Relaxed surfaces of HfSbCo (F-43m)

Miller indices refer to the conventional cell with roughly a = 6.0 Å. A slab's termination, or an adsorbate's site, needn't be the most stable one. Unless it was free, the lattice is the bulk crystal's, which may come from another functional.

A (110) slab (5 Co, 5 Hf and 5 Sb atoms), relaxed in r2SCAN+rVV10:
15
Lattice="4.2488 0 0 0 6.0087 0 0 0 23.4976" pbc="T T F"
Sb 0 3.055 7.343
Hf 0 0.022 7.594
Co 2.124 1.481 7.651
Hf 2.124 2.965 9.578
Co 0 4.544 9.613
Sb 2.124 5.971 9.653
Hf 0 0.002 11.749
Co 2.124 1.483 11.749
Sb 0 2.999 11.749
Sb 2.124 5.971 13.844
Hf 2.124 2.965 13.92
Co 0 4.544 13.885
Co 2.124 1.481 15.847
Hf 0 0.022 15.903
Sb 0 3.055 16.155

A (110) slab with CO added as an adsorbate (1 C, 10 Co, 10 Hf, 1 O and 10 Sb atoms), relaxed in r2SCAN+rVV10 with the first 18 atoms held:
32
Lattice="4.2488 6.0087 0 -4.2488 6.0087 0 0 0 23.4976" pbc="T T F"
Sb 0 3.055 6.093
Sb 0 9.063 6.093
Hf 0 0.022 6.344
Hf 0 6.03 6.344
Co -2.124 7.49 6.401
Co 2.124 7.49 6.401
Hf -2.124 8.974 8.328
Hf 2.124 8.974 8.328
Co 0 4.544 8.363
Sb -2.124 5.971 8.403
Sb 2.124 5.971 8.403
Co 0 10.553 8.363
Hf 0 0.002 10.499
Sb 0 2.999 10.499
Hf 0 6.01 10.499
Co -2.124 7.491 10.499
Co 2.124 7.491 10.499
Sb 0 9.008 10.499
Co -0.001 4.521 12.632
Sb -2.116 5.965 12.596
Sb 2.113 5.982 12.607
Hf 2.125 8.985 12.646
Co 0.004 10.541 12.636
Hf -2.12 8.969 12.662
Co -2.116 7.458 14.619
Hf -0.069 5.917 14.749
Co 2.167 7.373 14.738
Hf 0.032 11.966 14.685
Sb -0.02 2.988 14.846
Sb 0.029 9.025 14.869
C 1.773 6.524 16.154
O 1.056 5.86 16.859

A (110) slab with CO added as an adsorbate (1 C, 10 Co, 10 Hf, 1 O and 10 Sb atoms), relaxed in r2SCAN+rVV10 with the first 18 atoms held:
32
Lattice="4.2488 6.0087 0 -4.2488 6.0087 0 0 0 23.4976" pbc="T T F"
Sb 0 3.055 6.093
Sb 0 9.063 6.093
Hf 0 0.022 6.344
Hf 0 6.03 6.344
Co -2.124 7.49 6.401
Co 2.124 7.49 6.401
Hf -2.124 8.974 8.328
Hf 2.124 8.974 8.328
Co 0 4.544 8.363
Sb -2.124 5.971 8.403
Sb 2.124 5.971 8.403
Co 0 10.553 8.363
Hf 0 0.002 10.499
Sb 0 2.999 10.499
Hf 0 6.01 10.499
Co -2.124 7.491 10.499
Co 2.124 7.491 10.499
Sb 0 9.008 10.499
Co 0.004 4.527 12.633
Sb -2.124 5.976 12.598
Sb 2.124 5.962 12.595
Co -0.004 10.536 12.633
Hf -2.124 8.978 12.657
Hf 2.124 8.963 12.667
Co 2.124 7.465 14.611
Hf 0.028 5.953 14.686
Hf -0.028 11.962 14.686
Co -2.124 7.333 14.761
Sb 0.025 3.014 14.879
Sb -0.025 9.022 14.88
C -2.126 6.62 16.324
O -2.128 6.149 17.395
